Relaxed structures: I4/mmm Gd2BiO2(101) on Pnma TaVO5(100)

3 cells of Gd2BiO2(101) on 2 of TaVO5(100), with [13-1] along [011]; the film is strained by −1.1% and −4.9% in the plane and +4.5% along its normal. The learned potential PET-MAD placed the film on the substrate, for up to three pairs of terminations. DFT then relaxed up to 6 Å on each side of the interface, with the rest of the substrate held and the rest of the film rigid, and the same atoms of each slab alone.

The interface (12 Bi, 24 Gd, 104 O, 16 Ta and 16 V atoms), relaxed in r2SCAN+rVV10:
172
Lattice="5.5396 6.9512 0 -5.5396 6.9512 0 0 0 51.2" pbc="T T F"
O -1.376 6.663 6.871
O 4.163 6.663 6.871
V -1.396 7.246 8.33
V 4.144 7.246 8.33
O -2.844 8.257 8.528
O 2.696 8.257 8.528
O 0.03 1.33 8.556
O 0.03 8.281 8.556
O -1.394 5.915 9.498
O 4.145 5.915 9.498
Ta 1.382 2.151 9.636
Ta 1.382 9.102 9.636
O 2.738 3.493 10.04
O 2.738 10.444 10.04
O 0.051 3.513 10.058
O 0.051 10.465 10.058
Ta -1.387 4.487 10.793
Ta -1.387 11.439 10.793
O -4.147 8.057 11.138
O 1.392 8.057 11.138
O -2.8 5.681 11.788
O -0.01 5.71 11.797
O 2.74 5.681 11.788
O -0.01 12.662 11.797
V -4.164 6.563 12.106
V 1.376 6.563 12.106
O -1.388 3.55 12.576
O -1.388 10.501 12.576
O -4.155 7.129 13.7
O 1.385 7.129 13.7
V -1.385 3.281 14.285
V -1.385 10.232 14.285
O 0.007 2.395 14.673
O -2.777 9.346 14.673
O 0.007 9.347 14.673
O 2.763 9.347 14.673
O -1.385 4.744 15.169
O -1.385 11.695 15.169
Ta -4.155 8.05 15.429
Ta 1.385 8.05 15.429
O 0 0 16.122
O -2.77 6.951 16.122
O 0 6.951 16.122
O 2.77 6.951 16.122
Ta -1.385 5.852 16.816
Ta 4.155 5.852 16.816
O 1.385 2.207 17.075
O 1.385 9.158 17.075
O -2.763 4.556 17.571
O -0.007 4.556 17.571
O 2.777 4.556 17.571
O -0.007 11.507 17.571
V 1.385 3.67 17.96
V 1.385 10.622 17.96
O -1.385 6.773 18.545
O 4.155 6.773 18.545
O 1.385 3.298 19.643
O 1.385 10.249 19.643
V -1.385 7.146 20.228
V 4.155 7.146 20.228
O 0.007 1.08 20.616
O -2.777 8.031 20.616
O 0.007 8.031 20.616
O 2.763 8.031 20.616
O -1.385 5.682 21.113
O 4.155 5.682 21.113
Ta 1.385 2.377 21.372
Ta 1.385 9.328 21.372
O -2.77 3.476 22.066
O 0 3.476 22.066
O 2.77 3.476 22.066
O 0 10.427 22.066
Ta -1.385 4.574 22.759
Ta -1.385 11.526 22.759
O -4.155 8.22 23.019
O 1.385 8.22 23.019
O -2.763 5.871 23.515
O -0.007 5.871 23.515
O 2.777 5.871 23.515
O -0.007 12.822 23.515
V -4.155 6.756 23.903
V 1.385 6.756 23.903
O -1.385 3.653 24.488
O -1.385 10.605 24.488
O -4.091 7.092 25.595
O 1.366 7.117 25.675
V -1.402 3.424 26.195
V -1.327 10.281 26.158
O 0.14 2.704 26.466
O -2.585 9.194 26.565
O 2.894 9.254 26.636
O 0.15 9.526 26.672
O -1.673 11.798 26.93
Ta -4.208 8.225 27.107
O -1.627 4.848 27.262
Ta 1.412 8.139 27.269
O -0.277 0.36 27.646
O -0.221 7.25 28.132
O -3.184 7.052 28.342
O 2.711 7.091 28.333
O 0.418 11.739 28.429
Ta 4.252 5.961 28.464
O 1.288 2.447 28.798
Ta -1.517 6.07 28.757
O 1.598 9.217 29.133
O 2.962 4.757 29.544
V 1.398 3.973 29.622
O -0.096 4.924 29.621
V 1.244 10.848 29.574
O -2.844 4.735 30.038
O 4.976 6.696 30.257
O -1.893 7.08 30.529
Gd -4.031 7.874 30.615
O 1.36 6.991 30.88
Gd 3.179 7.988 30.874
O 0.137 10.622 30.855
O 1.432 3.282 31.175
Gd -0.242 8.317 31.327
Gd -2.173 5.421 32.311
Gd 1.436 5.385 32.426
O -4.088 6.54 32.415
Gd -0.411 12.263 32.363
O 3.342 6.524 32.592
O -0.396 6.607 32.771
Bi -0.608 2.673 33.314
Bi 1.803 9.675 33.588
Bi -2.166 9.667 33.666
O -2.254 5.88 34.537
O -0.335 12.807 34.53
O 1.475 5.879 34.586
Gd -4.061 7.047 34.873
Gd 3.337 7.016 34.9
Gd -0.392 7.056 34.972
Gd -2.217 4.267 36.169
Gd 1.476 4.267 36.169
Gd -0.37 11.218 36.169
O -4.064 5.383 36.51
O -0.371 5.383 36.51
O 3.322 5.383 36.51
Bi -0.373 1.57 37.464
Bi -2.22 8.521 37.464
Bi 1.473 8.521 37.464
O -2.218 4.712 38.411
O 1.475 4.712 38.411
O -0.372 11.663 38.411
Gd -4.066 5.827 38.752
Gd -0.373 5.827 38.752
Gd 3.32 5.827 38.752
Gd -2.22 3.127 39.977
Gd 1.473 3.127 39.977
Gd -0.374 10.078 39.977
O -0.373 4.25 40.316
O 3.321 4.25 40.316
O 1.474 11.201 40.316
Bi -0.367 0.501 41.339
Bi -2.213 7.452 41.339
Bi 1.48 7.452 41.339
O -2.221 3.586 42.184
O 1.472 3.586 42.184
O -0.374 10.537 42.184
Gd -0.377 4.744 42.5
Gd 3.316 4.744 42.5
Gd 1.47 11.695 42.5
Gd 1.469 2.357 43.961
Gd -0.378 9.308 43.961
Gd 3.315 9.308 43.961
O -0.376 3.387 44.253
O -2.223 10.338 44.253
O 1.47 10.338 44.253
Bi -2.224 6.649 44.407
Bi 1.469 6.649 44.407
Bi 5.162 6.649 44.407

The strained slab of I4/mmm Gd2BiO2(101) alone (12 Bi, 24 Gd and 24 O atoms), relaxed in r2SCAN+rVV10:
60
Lattice="5.5396 6.9512 0 -5.5396 6.9512 0 0 0 26.88" pbc="T T F"
O -2.316 6.961 6.593
O 1.377 6.962 6.593
O 5.07 6.962 6.593
Gd -4.163 8.011 7.11
Gd -0.47 8.011 7.11
Gd 3.223 8.011 7.11
Gd -2.316 5.39 8.335
Gd 1.377 5.39 8.335
Gd -0.47 12.341 8.335
O -4.163 6.54 8.629
O -0.47 6.54 8.629
O 3.223 6.54 8.629
Bi -0.47 2.805 9.18
Bi -2.316 9.756 9.18
Bi 1.377 9.756 9.18
O -2.316 5.91 10.47
O 1.377 5.91 10.47
O -0.47 12.862 10.47
Gd -4.163 7.076 10.895
Gd -0.47 7.077 10.895
Gd 3.223 7.076 10.895
Gd -2.315 4.239 12.024
Gd 1.378 4.239 12.024
Gd -0.469 11.191 12.024
O -4.162 5.355 12.365
O -0.469 5.355 12.365
O 3.224 5.355 12.365
Bi -0.472 1.542 13.319
Bi -2.318 8.493 13.319
Bi 1.375 8.493 13.319
O -2.317 4.684 14.265
O 1.376 4.684 14.265
O -0.47 11.635 14.265
Gd -4.164 5.8 14.607
Gd -0.471 5.8 14.607
Gd 3.222 5.8 14.607
Gd -2.319 3.099 15.832
Gd 1.374 3.099 15.832
Gd -0.472 10.05 15.832
O -0.471 4.222 16.17
O 3.222 4.222 16.17
O 1.376 11.173 16.17
Bi -2.312 7.424 17.194
Bi 1.382 7.424 17.194
Bi 5.075 7.424 17.194
O -2.319 3.558 18.039
O 1.374 3.558 18.039
O -0.473 10.509 18.039
Gd -0.475 4.716 18.354
Gd 3.218 4.716 18.354
Gd 1.371 11.667 18.354
Gd 1.37 2.329 19.816
Gd -0.476 9.28 19.816
Gd 3.217 9.28 19.816
O -0.475 3.359 20.108
O -2.321 10.31 20.108
O 1.372 10.31 20.108
Bi -2.322 6.621 20.262
Bi 1.371 6.621 20.262
Bi 5.064 6.621 20.262

The interface (12 Bi, 24 Gd, 104 O, 16 Ta and 16 V atoms), relaxed in r2SCAN+rVV10:
172
Lattice="5.5396 6.9512 0 -5.5396 6.9512 0 0 0 53.76" pbc="T T F"
O -1.376 6.663 7.34
O 4.163 6.663 7.34
V -1.396 7.246 8.799
V 4.144 7.246 8.799
O 0.03 1.33 9.025
O -2.844 8.257 8.997
O 0.03 8.281 9.025
O 2.696 8.257 8.997
O -1.394 5.915 9.967
O 4.145 5.915 9.967
Ta 1.382 2.151 10.104
Ta 1.382 9.102 10.104
O 0.051 3.513 10.527
O 2.738 3.493 10.509
O 2.738 10.444 10.509
O 0.051 10.465 10.527
Ta -1.387 4.487 11.262
Ta -1.387 11.439 11.262
O -4.147 8.057 11.607
O 1.392 8.057 11.607
O -2.8 5.681 12.257
O -0.01 5.71 12.266
O 2.74 5.681 12.257
O -0.01 12.662 12.266
V -4.164 6.563 12.575
V 1.376 6.563 12.575
O -1.388 3.55 13.045
O -1.388 10.501 13.045
O -4.155 7.129 14.169
O 1.385 7.129 14.169
V -1.385 3.281 14.754
V -1.385 10.232 14.754
O 0.007 2.395 15.142
O -2.777 9.346 15.142
O 0.007 9.347 15.142
O 2.763 9.347 15.142
O -1.385 4.744 15.638
O -1.385 11.695 15.638
Ta -4.155 8.05 15.898
Ta 1.385 8.05 15.898
O 0 0 16.591
O -2.77 6.951 16.591
O 0 6.951 16.591
O 2.77 6.951 16.591
Ta -1.385 5.852 17.285
Ta 4.155 5.852 17.285
O 1.385 2.207 17.544
O 1.385 9.158 17.544
O -2.763 4.556 18.04
O -0.007 4.556 18.04
O 2.777 4.556 18.04
O -0.007 11.507 18.04
V 1.385 3.67 18.429
V 1.385 10.622 18.429
O -1.385 6.773 19.014
O 4.155 6.773 19.014
O 1.385 3.298 20.112
O 1.385 10.249 20.112
V -1.385 7.146 20.697
V 4.155 7.146 20.697
O 0.007 1.08 21.085
O -2.777 8.031 21.085
O 0.007 8.031 21.085
O 2.763 8.031 21.085
O -1.385 5.682 21.581
O 4.155 5.682 21.581
Ta 1.385 2.377 21.841
Ta 1.385 9.328 21.841
O -2.77 3.476 22.534
O 0 3.476 22.534
O 2.77 3.476 22.534
O 0 10.427 22.534
Ta -1.385 4.574 23.228
Ta -1.385 11.526 23.228
O -4.155 8.22 23.487
O 1.385 8.22 23.487
O -2.763 5.871 23.983
O -0.007 5.871 23.983
O 2.777 5.871 23.983
O -0.007 12.822 23.983
V -4.155 6.756 24.372
V 1.385 6.756 24.372
O -1.385 3.653 24.957
O -1.385 10.605 24.957
O -4.153 7.076 26.121
O 1.437 7.116 26.082
V -1.46 3.232 26.581
V -1.477 10.14 26.601
O -2.96 9.387 26.902
O -0.232 2.135 26.953
O -0.177 9.148 27.02
O 2.579 9.513 27.035
O -1.097 4.819 27.296
O -1.409 11.593 27.692
Ta -4.256 8.099 27.778
Ta 1.394 8.085 27.761
O 2.876 7.105 28.544
O 0.092 6.909 28.552
O -5.497 6.936 28.735
O -2.701 7.306 28.659
Ta -1.46 5.883 28.765
O -3.139 4.742 29.034
O 1.111 2.663 29.149
Ta 4.106 5.784 29.113
O 1.197 9.236 29.395
V 1.401 10.799 30.045
V 1.018 4 30.21
O -0.637 4.937 30.241
O 2.572 4.998 30.223
O -0.125 11.717 30.37
O 2.156 10.805 31.553
O 0.972 3.563 31.817
Gd -1.252 5.139 32.596
O -3.007 6.456 32.64
O 4.288 6.495 32.602
Gd 0.64 12.322 32.622
Gd 2.466 5.25 32.658
O 0.589 6.334 32.676
Bi -1.141 10.033 34.55
O -1.245 6.113 34.652
O 2.475 6.203 34.679
O -4.915 6.27 34.662
Gd 0.587 7.289 34.681
Gd -3.028 7.366 34.691
Gd 4.297 7.389 34.691
Bi 2.344 9.985 34.724
Bi 0.65 3.028 34.795
Gd -1.239 5.055 36.597
Gd 2.475 5.067 36.592
Gd 0.613 12.061 36.579
O -3.07 6.339 36.746
O 0.612 6.302 36.749
O 4.308 6.34 36.742
Bi 0.579 2.487 37.91
Bi 2.483 9.439 37.862
Bi -1.226 9.436 38.019
O -1.231 5.755 38.695
O 2.463 5.755 38.695
O 0.616 12.706 38.695
Gd -3.078 6.871 39.036
Gd 0.615 6.871 39.036
Gd 4.308 6.871 39.036
Gd -1.229 4.251 40.352
Gd 2.464 4.251 40.352
Gd 0.618 11.202 40.352
O -3.076 5.366 40.694
O 0.617 5.366 40.694
O -1.23 12.317 40.694
Bi 0.614 1.553 41.648
Bi -1.232 8.505 41.648
Bi 2.461 8.505 41.648
O -1.231 4.691 42.565
O 2.462 4.691 42.565
O 0.616 11.643 42.565
Gd -3.079 5.872 42.852
Gd 0.614 5.872 42.852
Gd 4.307 5.872 42.852
Gd -1.229 3.196 44.263
Gd 2.464 3.196 44.263
Gd 0.617 10.147 44.263
O -3.076 4.327 44.482
O 0.617 4.327 44.482
O -1.23 11.278 44.482
Bi -4.927 7.563 45.401
Bi -1.234 7.563 45.401
Bi 2.459 7.563 45.401
O -1.231 3.955 46.485
O 2.462 3.955 46.485
Gd -3.077 5.004 46.481
Gd 0.616 5.005 46.481
O 0.615 10.906 46.485
Gd -1.231 11.956 46.481

The strained slab of I4/mmm Gd2BiO2(101) alone (12 Bi, 24 Gd and 24 O atoms), relaxed in r2SCAN+rVV10:
60
Lattice="5.5396 6.9512 0 -5.5396 6.9512 0 0 0 26.88" pbc="T T F"
Gd 2.447 6.104 6.542
Gd -1.228 5.86 6.625
O -3.093 6.906 6.563
O 0.538 7.098 6.59
O 4.355 7.098 6.59
Gd 0.582 12.811 6.625
Bi 0.879 3.429 7.558
Bi -1.524 10.379 7.557
Bi 2.445 10.409 7.984
O -4.947 6.617 8.613
O -1.239 6.617 8.613
O 2.447 6.767 8.58
Gd -3.093 7.761 8.803
Gd 0.562 7.88 8.788
Gd 4.331 7.88 8.788
Gd 2.447 5.208 10.23
Gd -1.233 5.102 10.287
Gd 0.587 12.053 10.287
O 0.592 6.384 10.538
O 4.302 6.383 10.538
O -3.093 6.277 10.557
Bi 0.857 2.516 11.499
Bi -1.504 9.467 11.498
Bi 2.448 9.431 11.792
O -1.246 5.697 12.444
O 2.447 5.697 12.444
O 0.601 12.649 12.444
Gd -3.093 6.813 12.786
Gd 0.6 6.813 12.786
Gd 4.293 6.813 12.786
Gd -1.244 4.193 14.102
Gd 2.449 4.193 14.102
Gd 0.602 11.144 14.102
O -3.091 5.308 14.443
O 0.602 5.308 14.443
O -1.245 12.259 14.443
Bi 0.599 1.496 15.397
Bi -1.247 8.447 15.397
Bi 2.446 8.447 15.397
O -1.246 4.634 16.314
O 2.447 4.634 16.314
O 0.6 11.585 16.314
Gd -3.094 5.814 16.602
Gd 0.599 5.814 16.602
Gd 4.292 5.814 16.602
Gd -1.245 3.138 18.013
Gd 2.448 3.138 18.013
Gd 0.602 10.089 18.013
O -3.092 4.269 18.232
O 0.602 4.269 18.232
O -1.245 11.22 18.232
Bi -4.942 7.505 19.151
Bi -1.249 7.505 19.151
Bi 2.444 7.505 19.151
O -1.246 3.897 20.235
O 2.447 3.897 20.235
Gd -3.092 4.947 20.23
Gd 0.601 4.947 20.23
O 0.6 10.848 20.235
Gd -1.246 11.898 20.23

The interface (12 Bi, 24 Gd, 104 O, 16 Ta and 16 V atoms), relaxed in r2SCAN+rVV10:
172
Lattice="5.5396 6.9512 0 -5.5396 6.9512 0 0 0 53.76" pbc="T T F"
O -1.376 6.663 6.755
O 4.163 6.663 6.755
V -1.396 7.246 8.213
V 4.144 7.246 8.213
O 0.03 1.33 8.44
O -2.844 8.257 8.412
O 0.03 8.281 8.44
O 2.696 8.257 8.412
O -1.394 5.915 9.382
O 4.145 5.915 9.382
Ta 1.382 2.151 9.519
Ta 1.382 9.102 9.519
O 0.051 3.513 9.942
O 2.738 3.493 9.924
O 2.738 10.444 9.924
O 0.051 10.465 9.942
Ta -1.387 4.487 10.677
Ta -1.387 11.439 10.677
O -4.147 8.057 11.022
O 1.392 8.057 11.022
O -2.8 5.681 11.672
O -0.01 5.71 11.681
O 2.74 5.681 11.672
O -0.01 12.662 11.681
V -4.164 6.563 11.99
V 1.376 6.563 11.99
O -1.388 3.55 12.46
O -1.388 10.501 12.46
O -4.155 7.129 13.584
O 1.385 7.129 13.584
V -1.385 3.281 14.169
V -1.385 10.232 14.169
O 0.007 2.395 14.557
O -2.777 9.346 14.557
O 0.007 9.347 14.557
O 2.763 9.347 14.557
O -1.385 4.744 15.053
O -1.385 11.695 15.053
Ta -4.155 8.05 15.312
Ta 1.385 8.05 15.312
O 0 0 16.006
O -2.77 6.951 16.006
O 0 6.951 16.006
O 2.77 6.951 16.006
Ta -1.385 5.852 16.7
Ta 4.155 5.852 16.7
O 1.385 2.207 16.959
O 1.385 9.158 16.959
O -2.763 4.556 17.455
O -0.007 4.556 17.455
O 2.777 4.556 17.455
O -0.007 11.507 17.455
V 1.385 3.67 17.844
V 1.385 10.622 17.844
O -1.385 6.773 18.428
O 4.155 6.773 18.428
O 1.385 3.298 19.527
O 1.385 10.249 19.527
V -1.385 7.146 20.112
V 4.155 7.146 20.112
O 0.007 1.08 20.5
O -2.777 8.031 20.5
O 0.007 8.031 20.5
O 2.763 8.031 20.5
O -1.385 5.682 20.996
O 4.155 5.682 20.996
Ta 1.385 2.377 21.256
Ta 1.385 9.328 21.256
O -2.77 3.476 21.949
O 0 3.476 21.949
O 2.77 3.476 21.949
O 0 10.427 21.949
Ta -1.385 4.574 22.643
Ta -1.385 11.526 22.643
O -4.155 8.22 22.902
O 1.385 8.22 22.902
O -2.763 5.871 23.398
O -0.007 5.871 23.398
O 2.777 5.871 23.398
O -0.007 12.822 23.398
V -4.155 6.756 23.787
V 1.385 6.756 23.787
O -1.385 3.653 24.372
O -1.385 10.605 24.372
O -4.154 7.083 25.512
O 1.359 7.077 25.513
V -1.506 3.154 25.988
V -1.505 10.136 25.99
O -2.987 9.408 26.3
O 2.549 9.378 26.267
O -0.231 2.148 26.386
O -0.239 9.122 26.414
O -1.399 11.714 26.839
O -1.407 4.672 26.951
Ta 1.3 8.047 27.215
Ta -4.2 8.05 27.217
O -2.704 7.128 27.991
O 2.839 7.197 27.975
O 0.027 6.907 28.082
O -5.513 6.959 28.067
Ta -1.453 5.728 28.439
Ta 4.082 5.784 28.351
O 1.233 2.507 28.621
O 1.237 9.465 28.611
O 2.581 4.91 29.282
O -2.931 4.872 29.44
O -0.275 11.721 29.54
V 1.269 3.857 29.695
O -0.264 4.743 29.675
V 1.208 10.805 29.695
O 1.562 3.301 31.211
O 1.227 10.226 31.23
Gd -1.398 4.046 33.31
O -3.271 5.047 33.312
O 0.481 5.033 33.317
O -1.4 11.827 33.307
Gd 2.271 3.835 33.361
Gd 0.477 10.801 33.356
Bi -1.382 8.099 33.538
Bi 0.276 1.213 33.633
Bi 2.457 8.171 33.646
Gd 0.469 6.048 35.279
Gd 4.141 5.951 35.276
Gd -3.261 6.055 35.277
O -1.399 4.781 35.414
O 2.279 4.753 35.473
O 0.469 11.708 35.47
Bi -1.4 8.654 36.512
Bi 0.488 1.678 36.625
Bi 2.261 8.626 36.639
O -3.235 5.396 37.444
O 0.44 5.393 37.446
O 4.143 5.377 37.459
Gd -1.398 4.237 37.693
Gd 2.288 4.239 37.716
Gd 0.458 11.191 37.714
Gd -3.243 6.934 39.061
Gd 0.45 6.934 39.061
Gd 4.143 6.934 39.061
O -1.397 5.819 39.402
O 2.296 5.819 39.402
O 0.449 12.77 39.402
Bi 0.447 2.681 40.356
Bi -1.4 9.632 40.356
Bi 2.293 9.632 40.356
O -3.245 6.49 41.302
O 0.448 6.49 41.302
O 4.141 6.49 41.302
Gd -1.399 5.375 41.644
Gd 2.294 5.375 41.644
Gd 0.448 12.326 41.644
Gd -3.245 8.141 42.777
Gd 0.448 8.141 42.777
Gd 4.141 8.141 42.777
O -5.091 7.021 43.211
O -1.398 7.021 43.211
O 2.295 7.021 43.211
Bi 0.45 3.945 44.454
Bi -1.397 10.896 44.454
Bi 2.296 10.896 44.454
O -3.247 7.686 45.052
O 0.447 7.686 45.052
O 4.14 7.686 45.052
Gd -5.094 6.576 45.352
Gd -1.401 6.576 45.352
Gd 2.292 6.576 45.352
Gd -1.399 2.183 46.578
Gd -3.245 9.135 46.578
Gd 0.448 9.135 46.578
O 0.448 1.178 47.055
O -1.399 8.129 47.055
O 2.294 8.129 47.055

The strained slab of I4/mmm Gd2BiO2(101) alone (12 Bi, 24 Gd and 24 O atoms), relaxed in r2SCAN+rVV10:
60
Lattice="5.5396 6.9512 0 -5.5396 6.9512 0 0 0 26.88" pbc="T T F"
Bi 0.451 0.74 6.581
Bi -1.398 7.694 6.583
Bi 2.287 7.693 6.579
O -3.243 4.473 6.674
O 0.444 4.472 6.674
O -1.4 11.427 6.67
Gd -1.4 3.412 6.976
Gd 2.293 3.416 6.968
Gd 0.448 10.371 6.969
Gd -3.245 5.802 8.505
Gd 0.447 5.8 8.506
Gd 4.139 5.802 8.504
O -1.399 4.597 8.805
O 2.294 4.6 8.803
O 0.446 11.549 8.802
Bi 0.448 1.54 9.556
Bi -1.401 8.492 9.559
Bi 2.295 8.491 9.558
O -3.246 5.272 10.697
O 0.447 5.273 10.697
O 4.14 5.274 10.695
Gd -1.4 4.112 11.045
Gd 2.294 4.112 11.044
Gd 0.447 11.064 11.043
Gd -3.245 6.89 12.249
Gd 0.448 6.89 12.249
Gd 4.141 6.89 12.249
O -1.399 5.775 12.591
O 2.294 5.775 12.591
O 0.447 12.726 12.591
Bi 0.445 2.637 13.544
Bi -1.402 9.588 13.544
Bi 2.291 9.588 13.544
O -3.247 6.446 14.491
O 0.446 6.446 14.491
O 4.139 6.446 14.491
Gd -1.401 5.33 14.833
Gd 2.292 5.33 14.833
Gd 0.445 12.281 14.833
Gd -3.247 8.097 15.966
Gd 0.446 8.097 15.966
Gd 4.139 8.097 15.966
O -5.094 6.976 16.399
O -1.401 6.976 16.399
O 2.293 6.976 16.399
Bi 0.447 3.901 17.643
Bi -1.399 10.852 17.643
Bi 2.294 10.852 17.643
O -3.249 7.641 18.241
O 0.444 7.641 18.241
O 4.137 7.641 18.241
Gd -5.096 6.532 18.54
Gd -1.403 6.532 18.54
Gd 2.29 6.532 18.54
Gd -1.401 2.139 19.767
Gd -3.247 9.091 19.767
Gd 0.446 9.091 19.767
O 0.446 1.133 20.244
O -1.401 8.085 20.244
O 2.292 8.085 20.244
